Relaxed structures from a DFT study of B on C's site at the coherent twin boundary on (111) in C (Fd-3m)

They can include metastable forms and reference structures, such as a clean host or a free molecule. Learned potentials proposed many of the starting structures, and made any amorphous part.

A guest at one site (BC431), relaxed in r2SCAN:
432
Lattice="7.5515 -4.3599 0 0 8.7197 0 0 0 37.0507" pbc="T T T"
C 3.774 -2.179 1.507
C 6.293 -2.18 1.509
C 0 0 1.511
C 2.518 0 1.509
C 5.035 0 1.509
C 1.259 2.179 1.509
C 3.778 2.181 1.507
C 6.294 2.179 1.509
C 0 4.358 1.507
C 2.517 4.36 1.509
C 5.034 4.36 1.509
C 1.259 6.539 1.509
C 5.032 -2.905 2.021
C 1.259 -0.727 2.026
C 3.776 -0.727 2.023
C 6.293 -0.728 2.023
C 0 1.453 2.026
C 2.521 1.455 2.021
C 5.035 1.453 2.023
C 1.259 3.632 2.023
C 3.777 3.633 2.023
C 6.293 3.633 2.026
C 0 5.809 2.02
C 2.517 5.813 2.023
C 5.031 -2.905 3.556
C 1.259 -0.727 3.566
C 3.775 -0.726 3.564
C 6.293 -0.728 3.564
C 0 1.453 3.566
C 2.521 1.455 3.556
C 5.036 1.453 3.564
C 1.259 3.632 3.564
C 3.777 3.634 3.564
C 6.294 3.633 3.566
C 0 5.808 3.556
C 2.516 5.813 3.564
C 6.284 -3.628 4.08
C 2.516 -1.453 4.081
C 5.033 -1.453 4.08
C 1.268 0.732 4.08
C 3.777 0.727 4.08
C 6.293 0.725 4.08
C 0 2.905 4.081
C 2.519 2.907 4.08
C 5.036 2.907 4.081
C 1.259 5.085 4.08
C 3.775 5.087 4.08
C 0 7.255 4.08
C 6.261 -3.615 5.605
C 2.514 -1.452 5.621
C 5.031 -1.448 5.621
C 1.291 0.745 5.605
C 3.783 0.727 5.621
C 6.29 0.72 5.621
C 0 2.903 5.621
C 2.522 2.912 5.621
C 5.038 2.908 5.621
C 1.262 5.08 5.621
C 3.769 5.087 5.621
C 0 7.229 5.605
C 3.774 -2.179 6.137
C 6.285 -2.179 6.134
B 0 0 6.141
C 2.523 0.006 6.134
C 5.035 0 6.137
C 1.267 2.181 6.134
C 3.779 2.181 6.137
C 6.296 2.172 6.134
C 0 4.357 6.137
C 2.517 4.36 6.137
C 5.029 4.366 6.134
C 1.256 6.532 6.134
C 3.774 -2.179 7.676
C 6.293 -2.183 7.676
C 0 0 7.711
C 2.515 0.001 7.676
C 5.035 0 7.676
C 1.259 2.177 7.676
C 3.778 2.181 7.676
C 6.295 2.181 7.676
C 0 4.358 7.676
C 2.517 4.36 7.676
C 5.037 4.361 7.676
C 1.257 6.541 7.676
C 5.035 -2.907 8.196
C 1.256 -0.725 8.208
C 3.775 -0.726 8.196
C 6.293 -0.729 8.196
C 0 1.449 8.208
C 2.517 1.453 8.196
C 5.036 1.453 8.196
C 1.259 3.631 8.196
C 3.777 3.634 8.196
C 6.296 3.635 8.208
C 0 5.813 8.196
C 2.516 5.813 8.196
C 5.035 -2.907 9.761
C 1.263 -0.73 9.768
C 3.776 -0.727 9.761
C 6.293 -0.727 9.761
C 0 1.458 9.768
C 2.517 1.453 9.761
C 5.035 1.453 9.761
C 1.259 3.633 9.761
C 3.776 3.633 9.761
C 6.289 3.63 9.768
C 0 5.813 9.761
C 2.517 5.812 9.761
C 3.776 -2.181 10.28
C 6.293 -2.179 10.283
C 0 0 10.284
C 2.518 -0.001 10.283
C 5.035 0 10.28
C 1.259 2.181 10.283
C 3.776 2.179 10.28
C 6.292 2.179 10.283
C 0 4.36 10.28
C 2.517 4.36 10.28
C 5.034 4.359 10.283
C 1.26 6.539 10.283
C 3.776 -2.18 11.82
C 6.292 -2.18 11.821
C 0 0 11.821
C 2.519 0 11.821
C 5.035 0 11.82
C 1.26 2.18 11.821
C 3.776 2.18 11.82
C 6.293 2.178 11.821
C 0 4.359 11.82
C 2.517 4.36 11.82
C 5.033 4.36 11.821
C 1.259 6.538 11.821
C 6.293 -3.633 12.335
C 2.518 -1.454 12.335
C 5.034 -1.453 12.335
C 1.259 0.727 12.335
C 3.776 0.727 12.335
C 6.293 0.726 12.335
C 0 2.906 12.335
C 2.518 2.906 12.335
C 5.034 2.906 12.335
C 1.259 5.086 12.335
C 3.776 5.086 12.335
C 0 7.266 12.335
C 6.293 -3.633 13.875
C 2.518 -1.454 13.875
C 5.034 -1.453 13.875
C 1.259 0.726 13.875
C 3.776 0.727 13.875
C 6.293 0.726 13.875
C 0 2.906 13.875
C 2.518 2.906 13.875
C 5.035 2.906 13.875
C 1.259 5.086 13.875
C 3.776 5.086 13.875
C 0 7.266 13.875
C 5.034 -2.907 14.389
C 1.259 -0.727 14.389
C 3.776 -0.727 14.389
C 6.293 -0.727 14.389
C 0 1.453 14.389
C 2.518 1.453 14.389
C 5.035 1.453 14.389
C 1.259 3.633 14.389
C 3.776 3.633 14.389
C 6.293 3.633 14.389
C 0 5.813 14.389
C 2.517 5.813 14.389
C 5.035 -2.907 15.93
C 1.259 -0.727 15.93
C 3.776 -0.727 15.93
C 6.293 -0.727 15.93
C 0 1.453 15.93
C 2.518 1.453 15.93
C 5.035 1.453 15.93
C 1.259 3.633 15.93
C 3.776 3.633 15.93
C 6.293 3.633 15.93
C 0 5.813 15.93
C 2.517 5.813 15.93
C 3.776 -2.18 16.444
C 6.293 -2.18 16.444
C 0 0 16.444
C 2.517 0 16.444
C 5.035 0 16.444
C 1.259 2.18 16.444
C 3.776 2.18 16.444
C 6.293 2.18 16.444
C 0 4.359 16.444
C 2.517 4.36 16.444
C 5.035 4.36 16.444
C 1.259 6.539 16.444
C 3.776 -2.18 17.985
C 6.293 -2.18 17.985
C 0 0 17.985
C 2.517 0 17.985
C 5.035 0 17.985
C 1.259 2.18 17.985
C 3.776 2.18 17.985
C 6.293 2.18 17.985
C 0 4.36 17.985
C 2.517 4.36 17.985
C 5.035 4.36 17.985
C 1.259 6.539 17.985
C 6.293 -3.634 18.499
C 2.517 -1.454 18.499
C 5.035 -1.454 18.499
C 1.259 0.726 18.499
C 3.776 0.726 18.499
C 6.293 0.726 18.499
C 0 2.906 18.499
C 2.517 2.906 18.499
C 5.035 2.906 18.499
C 1.259 5.086 18.499
C 3.776 5.086 18.499
C 0 7.266 18.499
C 6.293 -3.634 20.039
C 2.517 -1.454 20.039
C 5.035 -1.454 20.039
C 1.259 0.726 20.039
C 3.776 0.726 20.039
C 6.293 0.726 20.039
C 0 2.906 20.039
C 2.517 2.906 20.039
C 5.035 2.906 20.039
C 1.259 5.086 20.039
C 3.776 5.086 20.039
C 0 7.266 20.039
C 5.035 -2.907 20.553
C 1.259 -0.727 20.553
C 3.776 -0.727 20.553
C 6.293 -0.727 20.553
C 0 1.453 20.553
C 2.517 1.453 20.553
C 5.035 1.453 20.553
C 1.259 3.633 20.553
C 3.776 3.633 20.553
C 6.293 3.633 20.553
C 0 5.813 20.553
C 2.517 5.813 20.553
C 5.035 -2.907 22.094
C 1.259 -0.727 22.094
C 3.776 -0.727 22.094
C 6.293 -0.727 22.094
C 0 1.453 22.094
C 2.517 1.453 22.094
C 5.035 1.453 22.094
C 1.259 3.633 22.094
C 3.776 3.633 22.094
C 6.293 3.633 22.094
C 0 5.813 22.094
C 2.517 5.813 22.094
C 3.776 -2.18 22.608
C 6.293 -2.18 22.608
C 0 0 22.608
C 2.517 0 22.608
C 5.035 0 22.608
C 1.259 2.18 22.608
C 3.776 2.18 22.608
C 6.293 2.18 22.608
C 0 4.36 22.608
C 2.517 4.36 22.608
C 5.035 4.36 22.608
C 1.259 6.539 22.608
C 3.776 -2.18 24.148
C 6.293 -2.18 24.148
C 0 0 24.148
C 2.517 0 24.148
C 5.035 0 24.148
C 1.259 2.18 24.148
C 3.776 2.18 24.148
C 6.293 2.18 24.148
C 0 4.36 24.148
C 2.517 4.36 24.148
C 5.035 4.36 24.148
C 1.259 6.539 24.148
C 6.293 -3.634 24.662
C 2.517 -1.454 24.662
C 5.035 -1.454 24.662
C 1.259 0.726 24.662
C 3.776 0.726 24.662
C 6.293 0.726 24.662
C 0 2.906 24.662
C 2.517 2.906 24.662
C 5.035 2.906 24.662
C 1.259 5.086 24.662
C 3.776 5.086 24.662
C 0 7.266 24.662
C 6.293 -3.634 26.202
C 2.517 -1.454 26.202
C 5.035 -1.454 26.202
C 1.259 0.726 26.202
C 3.776 0.726 26.202
C 6.293 0.726 26.202
C 0 2.906 26.202
C 2.517 2.906 26.202
C 5.035 2.906 26.202
C 1.259 5.086 26.202
C 3.776 5.086 26.202
C 0 7.266 26.202
C 5.035 -2.907 26.719
C 1.259 -0.727 26.719
C 3.776 -0.727 26.719
C 6.293 -0.727 26.719
C 0 1.453 26.719
C 2.517 1.453 26.719
C 5.035 1.453 26.719
C 1.259 3.633 26.719
C 3.776 3.633 26.719
C 6.293 3.633 26.719
C 0 5.813 26.719
C 2.517 5.813 26.719
C 5.035 -2.907 28.284
C 1.259 -0.727 28.284
C 3.776 -0.727 28.284
C 6.293 -0.727 28.284
C 0 1.453 28.284
C 2.517 1.453 28.284
C 5.035 1.453 28.284
C 1.259 3.633 28.284
C 3.776 3.633 28.284
C 6.293 3.633 28.284
C 0 5.813 28.284
C 2.517 5.813 28.284
C 6.293 -3.634 28.801
C 2.517 -1.454 28.801
C 5.035 -1.454 28.801
C 1.259 0.726 28.801
C 3.776 0.726 28.801
C 6.293 0.726 28.801
C 0 2.906 28.801
C 2.517 2.906 28.801
C 5.035 2.906 28.801
C 1.259 5.086 28.801
C 3.776 5.086 28.801
C 0 7.266 28.801
C 6.293 -3.634 30.341
C 2.517 -1.454 30.341
C 5.035 -1.454 30.341
C 1.259 0.726 30.341
C 3.776 0.726 30.341
C 6.293 0.726 30.341
C 0 2.906 30.341
C 2.517 2.906 30.341
C 5.035 2.906 30.341
C 1.259 5.086 30.341
C 3.776 5.086 30.341
C 0 7.266 30.341
C 3.776 -2.18 30.855
C 6.293 -2.18 30.855
C 0 0 30.855
C 2.517 0 30.855
C 5.035 0 30.855
C 1.259 2.18 30.855
C 3.776 2.18 30.855
C 6.293 2.18 30.855
C 0 4.36 30.855
C 2.517 4.36 30.855
C 5.035 4.36 30.855
C 1.259 6.539 30.855
C 3.776 -2.18 32.395
C 6.293 -2.18 32.395
C 0 0 32.395
C 2.517 0 32.395
C 5.035 0 32.395
C 1.259 2.18 32.395
C 3.776 2.18 32.395
C 6.293 2.18 32.395
C 0 4.36 32.395
C 2.517 4.36 32.395
C 5.035 4.36 32.395
C 1.259 6.539 32.395
C 5.035 -2.907 32.909
C 1.259 -0.727 32.909
C 3.776 -0.727 32.909
C 6.293 -0.727 32.909
C 0 1.453 32.909
C 2.517 1.453 32.909
C 5.035 1.453 32.909
C 1.259 3.633 32.909
C 3.776 3.633 32.909
C 6.293 3.633 32.909
C 0 5.813 32.909
C 2.517 5.813 32.909
C 3.776 -0.727 34.45
C 6.293 -0.727 34.45
C 5.035 1.453 34.45
C 1.259 3.633 34.45
C 3.776 3.633 34.45
C 2.517 5.813 34.45
C 5.035 -2.907 34.45
C 1.259 -0.727 34.45
C 0 1.453 34.45
C 2.517 1.453 34.45
C 6.293 3.633 34.45
C 0 5.813 34.45
C 6.293 -3.634 34.964
C 2.517 -1.453 34.963
C 5.035 -1.454 34.964
C 1.259 0.726 34.964
C 3.776 0.726 34.964
C 6.293 0.726 34.964
C 0 2.906 34.963
C 2.517 2.906 34.964
C 5.035 2.906 34.963
C 1.259 5.086 34.964
C 3.776 5.086 34.964
C 0 7.266 34.964
C 6.293 -3.634 36.505
C 2.517 -1.453 36.504
C 5.034 -1.454 36.505
C 1.259 0.726 36.505
C 3.776 0.726 36.505
C 6.293 0.726 36.505
C 0 2.906 36.504
C 2.518 2.906 36.505
C 5.035 2.907 36.504
C 1.259 5.086 36.505
C 3.776 5.086 36.505
C 0 7.266 36.505
C 3.775 -2.18 37.018
C 6.293 -2.18 37.019
C 0 0 37.02
C 2.517 0 37.019
C 5.035 0 37.019
C 1.259 2.18 37.019
C 3.777 2.18 37.018
C 6.293 2.18 37.019
C 0 4.358 37.018
C 2.517 4.36 37.019
C 5.035 4.36 37.019
C 1.259 6.539 37.019

A guest at one site (BC431), relaxed in r2SCAN:
432
Lattice="7.5515 -4.3599 0 0 8.7197 0 0 0 37.0507" pbc="T T T"
C 3.776 -2.18 1.51
C 6.291 -2.179 1.505
C 2.518 -0.001 1.508
C 5.034 0 1.51
C 1.259 2.18 1.508
C 3.778 2.18 1.505
C 6.293 2.179 1.51
C 0 4.359 1.51
C 2.517 4.359 1.51
C 5.035 4.359 1.51
C 1.259 6.537 1.505
C 0 8.719 1.508
C 5.035 -2.907 2.024
C 7.546 -2.904 2.019
C 3.776 -0.727 2.025
C 6.293 -0.727 2.024
C 2.523 1.456 2.019
C 5.035 1.453 2.024
C 1.259 3.633 2.025
C 3.776 3.633 2.024
C 6.293 3.633 2.025
C 0 5.813 2.024
C 2.517 5.813 2.024
C 1.259 7.986 2.019
C 5.036 -2.908 3.566
C 1.259 -0.725 3.554
C 3.776 -0.727 3.567
C 6.294 -0.728 3.566
C 0.003 1.451 3.554
C 2.515 1.451 3.554
C 5.033 1.452 3.566
C 1.259 3.632 3.567
C 3.775 3.632 3.566
C 6.294 3.633 3.567
C 0 5.814 3.566
C 2.517 5.814 3.566
C 1.259 0.726 4.043
C 6.295 -3.635 4.083
C 2.517 -1.452 4.083
C 5.036 -1.455 4.082
C 3.774 0.725 4.083
C 6.293 0.726 4.082
C 0.002 2.905 4.083
C 2.516 2.905 4.083
C 5.033 2.905 4.082
C 1.259 5.088 4.082
C 3.776 5.086 4.082
C 0 7.268 4.083
C 2.526 -1.455 5.626
C 5.037 -1.455 5.623
B 1.259 0.726 5.617
C 3.781 0.72 5.626
C 6.293 0.726 5.623
C 0.003 2.914 5.626
C 2.514 2.914 5.626
C 5.032 2.905 5.623
C 7.543 2.905 5.626
C 1.259 5.089 5.623
C 3.776 5.086 5.623
C 6.288 5.079 5.626
C 6.296 -2.182 6.139
C 5.042 -0.001 6.139
C 7.549 0.006 6.139
C 3.773 2.178 6.139
C 6.289 2.174 6.139
C 2.52 4.366 6.139
C 5.028 4.359 6.139
C 1.259 6.543 6.139
C 3.78 6.534 6.139
C 2.549 -0.019 6.154
C 1.259 2.216 6.154
C 7.52 4.341 6.154
C 3.777 -2.181 7.679
C 6.294 -2.181 7.677
C 2.527 -0.006 7.678
C 5.036 -0.001 7.679
C 1.259 2.19 7.678
C 3.775 2.179 7.677
C 6.292 2.179 7.679
C 0 4.361 7.679
C 2.517 4.361 7.679
C 5.033 4.358 7.679
C 7.542 4.354 7.678
C 1.259 6.541 7.677
C 1.259 -0.727 8.196
C 3.78 -0.729 8.206
C 6.294 -0.727 8.198
C 0.001 1.453 8.196
C 2.517 1.453 8.196
C 5.034 1.452 8.198
C 1.259 3.637 8.206
C 3.775 3.633 8.198
C 6.289 3.63 8.206
C -0.001 5.814 8.198
C 2.518 5.814 8.198
C 5.035 5.811 8.198
C 5.035 -2.908 9.762
C 1.259 -0.728 9.76
C 3.779 -0.729 9.765
C 6.294 -0.727 9.762
C 0 1.453 9.76
C 2.518 1.453 9.76
C 5.034 1.452 9.762
C 1.259 3.636 9.765
C 3.775 3.633 9.762
C 6.29 3.631 9.765
C 0 5.813 9.762
C 2.518 5.813 9.762
C 3.777 -2.181 10.282
C 6.294 -2.181 10.28
C 0 -0.001 10.28
C 2.518 -0.001 10.28
C 5.036 -0.001 10.282
C 1.259 2.18 10.28
C 3.775 2.179 10.28
C 6.292 2.179 10.282
C 0 4.36 10.282
C 2.517 4.36 10.282
C 5.034 4.359 10.282
C 1.259 6.54 10.28
C 3.776 -2.181 11.821
C 6.293 -2.18 11.82
C 0 0 11.819
C 2.517 0 11.819
C 5.035 0 11.821
C 1.259 2.179 11.819
C 3.776 2.179 11.82
C 6.293 2.179 11.821
C 0 4.36 11.821
C 2.518 4.36 11.821
C 5.034 4.359 11.821
C 1.259 6.539 11.82
C 6.293 -3.634 12.334
C 2.517 -1.454 12.334
C 5.035 -1.454 12.335
C 1.259 0.726 12.334
C 3.776 0.726 12.334
C 6.293 0.726 12.335
C 0 2.906 12.334
C 2.517 2.906 12.334
C 5.034 2.906 12.335
C 1.259 5.086 12.335
C 3.776 5.086 12.335
C 0 7.266 12.334
C 6.293 -3.634 13.875
C 2.517 -1.454 13.875
C 5.035 -1.454 13.875
C 1.259 0.726 13.875
C 3.776 0.726 13.875
C 6.293 0.726 13.875
C 0 2.906 13.875
C 2.517 2.906 13.875
C 5.034 2.906 13.875
C 1.259 5.086 13.875
C 3.776 5.086 13.875
C 0 7.266 13.875
C 5.035 -2.907 14.389
C 1.259 -0.727 14.389
C 3.776 -0.727 14.389
C 6.293 -0.727 14.389
C 0 1.453 14.389
C 2.517 1.453 14.389
C 5.034 1.453 14.389
C 1.259 3.633 14.389
C 3.776 3.633 14.389
C 6.293 3.633 14.389
C 0 5.813 14.389
C 2.517 5.813 14.389
C 5.035 -2.907 15.93
C 1.259 -0.727 15.93
C 3.776 -0.727 15.93
C 6.293 -0.727 15.93
C 0 1.453 15.93
C 2.517 1.453 15.93
C 5.035 1.453 15.93
C 1.259 3.633 15.93
C 3.776 3.633 15.93
C 6.293 3.633 15.93
C 0 5.813 15.93
C 2.517 5.813 15.93
C 3.776 -2.18 16.443
C 6.293 -2.18 16.443
C 0 -0.001 16.443
C 2.517 -0.001 16.443
C 5.035 -0.001 16.443
C 1.259 2.179 16.443
C 3.776 2.179 16.443
C 6.293 2.179 16.443
C 0 4.359 16.443
C 2.517 4.359 16.443
C 5.035 4.359 16.443
C 1.259 6.539 16.443
C 3.776 -2.18 17.984
C 6.293 -2.18 17.984
C 0 -0.001 17.984
C 2.517 -0.001 17.984
C 5.035 -0.001 17.984
C 1.259 2.179 17.984
C 3.776 2.179 17.984
C 6.293 2.179 17.984
C 0 4.359 17.984
C 2.517 4.359 17.984
C 5.035 4.359 17.984
C 1.259 6.539 17.984
C 6.293 -3.634 18.498
C 2.517 -1.454 18.498
C 5.035 -1.454 18.498
C 1.259 0.726 18.498
C 3.776 0.726 18.498
C 6.293 0.726 18.498
C 0 2.906 18.498
C 2.517 2.906 18.498
C 5.035 2.906 18.498
C 1.259 5.086 18.498
C 3.776 5.086 18.498
C 0 7.266 18.498
C 6.293 -3.634 20.039
C 2.517 -1.454 20.039
C 5.035 -1.454 20.039
C 1.259 0.726 20.039
C 3.776 0.726 20.039
C 6.293 0.726 20.039
C 0 2.906 20.039
C 2.517 2.906 20.039
C 5.035 2.906 20.039
C 1.259 5.086 20.039
C 3.776 5.086 20.039
C 0 7.266 20.039
C 5.035 -2.907 20.553
C 1.259 -0.727 20.553
C 3.776 -0.727 20.553
C 6.293 -0.727 20.553
C 0 1.453 20.553
C 2.517 1.453 20.553
C 5.035 1.453 20.553
C 1.259 3.633 20.553
C 3.776 3.633 20.553
C 6.293 3.633 20.553
C 0 5.813 20.553
C 2.517 5.813 20.553
C 5.035 -2.907 22.094
C 1.259 -0.727 22.094
C 3.776 -0.727 22.094
C 6.293 -0.727 22.094
C 0 1.453 22.094
C 2.517 1.453 22.094
C 5.035 1.453 22.094
C 1.259 3.633 22.094
C 3.776 3.633 22.094
C 6.293 3.633 22.094
C 0 5.813 22.094
C 2.517 5.813 22.094
C 3.776 -2.18 22.607
C 6.293 -2.18 22.607
C 0 -0.001 22.607
C 2.517 -0.001 22.607
C 5.035 -0.001 22.607
C 1.259 2.179 22.607
C 3.776 2.179 22.607
C 6.293 2.179 22.607
C 0 4.359 22.607
C 2.517 4.359 22.607
C 5.035 4.359 22.607
C 1.259 6.539 22.607
C 3.776 -2.18 24.148
C 6.293 -2.18 24.148
C 0 -0.001 24.148
C 2.517 -0.001 24.148
C 5.035 -0.001 24.148
C 1.259 2.179 24.148
C 3.776 2.179 24.148
C 6.293 2.179 24.148
C 0 4.359 24.148
C 2.517 4.359 24.148
C 5.035 4.359 24.148
C 1.259 6.539 24.148
C 6.293 -3.634 24.662
C 2.517 -1.454 24.662
C 5.035 -1.454 24.662
C 1.259 0.726 24.662
C 3.776 0.726 24.662
C 6.293 0.726 24.662
C 0 2.906 24.662
C 2.517 2.906 24.662
C 5.035 2.906 24.662
C 1.259 5.086 24.662
C 3.776 5.086 24.662
C 0 7.266 24.662
C 6.293 -3.634 26.202
C 2.517 -1.454 26.202
C 5.035 -1.454 26.202
C 1.259 0.726 26.202
C 3.776 0.726 26.202
C 6.293 0.726 26.202
C 0 2.906 26.202
C 2.517 2.906 26.202
C 5.035 2.906 26.202
C 1.259 5.086 26.202
C 3.776 5.086 26.202
C 0 7.266 26.202
C 5.035 -2.907 26.719
C 1.259 -0.727 26.719
C 3.776 -0.727 26.719
C 6.293 -0.727 26.719
C 0 1.453 26.719
C 2.517 1.453 26.719
C 5.035 1.453 26.719
C 1.259 3.633 26.719
C 3.776 3.633 26.719
C 6.293 3.633 26.719
C 0 5.813 26.719
C 2.517 5.813 26.719
C 5.035 -2.907 28.284
C 1.259 -0.727 28.284
C 3.776 -0.727 28.284
C 6.293 -0.727 28.284
C 0 1.453 28.284
C 2.517 1.453 28.284
C 5.035 1.453 28.284
C 1.259 3.633 28.284
C 3.776 3.633 28.284
C 6.293 3.633 28.284
C 0 5.813 28.284
C 2.517 5.813 28.284
C 6.293 -3.634 28.801
C 2.517 -1.454 28.801
C 5.035 -1.454 28.801
C 1.259 0.726 28.801
C 3.776 0.726 28.801
C 6.293 0.726 28.801
C 0 2.906 28.801
C 2.517 2.906 28.801
C 5.035 2.906 28.801
C 1.259 5.086 28.801
C 3.776 5.086 28.801
C 0 7.266 28.801
C 6.293 -3.634 30.341
C 2.517 -1.454 30.341
C 5.035 -1.454 30.341
C 1.259 0.726 30.341
C 3.776 0.726 30.341
C 6.293 0.726 30.341
C 0 2.906 30.341
C 2.517 2.906 30.341
C 5.035 2.906 30.341
C 1.259 5.086 30.341
C 3.776 5.086 30.341
C 0 7.266 30.341
C 3.776 -2.18 30.854
C 6.293 -2.18 30.854
C 0 -0.001 30.854
C 2.517 -0.001 30.854
C 5.035 -0.001 30.854
C 1.259 2.179 30.854
C 3.776 2.179 30.854
C 6.293 2.179 30.854
C 0 4.359 30.854
C 2.517 4.359 30.854
C 5.035 4.359 30.854
C 1.259 6.539 30.854
C 3.776 -2.18 32.395
C 6.293 -2.18 32.395
C 0 -0.001 32.395
C 2.517 -0.001 32.395
C 5.035 0 32.395
C 1.259 2.179 32.395
C 3.776 2.179 32.395
C 6.293 2.179 32.395
C 0 4.359 32.395
C 2.517 4.359 32.395
C 5.035 4.359 32.395
C 1.259 6.539 32.395
C 5.034 -2.907 32.909
C 1.259 -0.727 32.909
C 3.776 -0.727 32.909
C 6.293 -0.727 32.909
C 0 1.453 32.909
C 2.517 1.453 32.909
C 5.035 1.453 32.909
C 1.259 3.633 32.909
C 3.776 3.633 32.909
C 6.293 3.633 32.909
C 0 5.813 32.909
C 2.517 5.813 32.909
C 5.034 -2.907 34.45
C 3.776 -0.727 34.45
C 6.293 -0.727 34.45
C 5.035 1.453 34.45
C 1.259 3.633 34.45
C 3.776 3.633 34.45
C 6.293 3.633 34.45
C 0 5.812 34.45
C 2.517 5.812 34.45
C 1.259 -0.727 34.45
C 0 1.453 34.45
C 2.517 1.453 34.45
C 6.293 -3.634 34.964
C 2.517 -1.454 34.964
C 5.034 -1.454 34.963
C 1.259 0.726 34.964
C 3.776 0.726 34.964
C 6.293 0.726 34.964
C 0 2.906 34.964
C 2.518 2.906 34.964
C 5.035 2.906 34.963
C 1.259 5.085 34.963
C 3.776 5.086 34.964
C 0 7.266 34.964
C 6.293 -3.634 36.504
C 2.517 -1.454 36.504
C 5.034 -1.453 36.504
C 1.259 0.726 36.505
C 3.776 0.726 36.504
C 6.293 0.726 36.505
C 0 2.906 36.504
C 2.518 2.906 36.504
C 5.035 2.906 36.504
C 1.259 5.085 36.504
C 3.776 5.086 36.505
C 0 7.265 36.504
C 3.776 -2.18 37.019
C 6.291 -2.18 37.017
C 2.518 -0.001 37.018
C 5.035 0 37.019
C 1.259 2.18 37.018
C 3.778 2.18 37.017
C 6.293 2.179 37.019
C 0 4.359 37.019
C 2.517 4.359 37.019
C 5.035 4.359 37.019
C 1.259 6.537 37.017
C 0 8.719 37.018
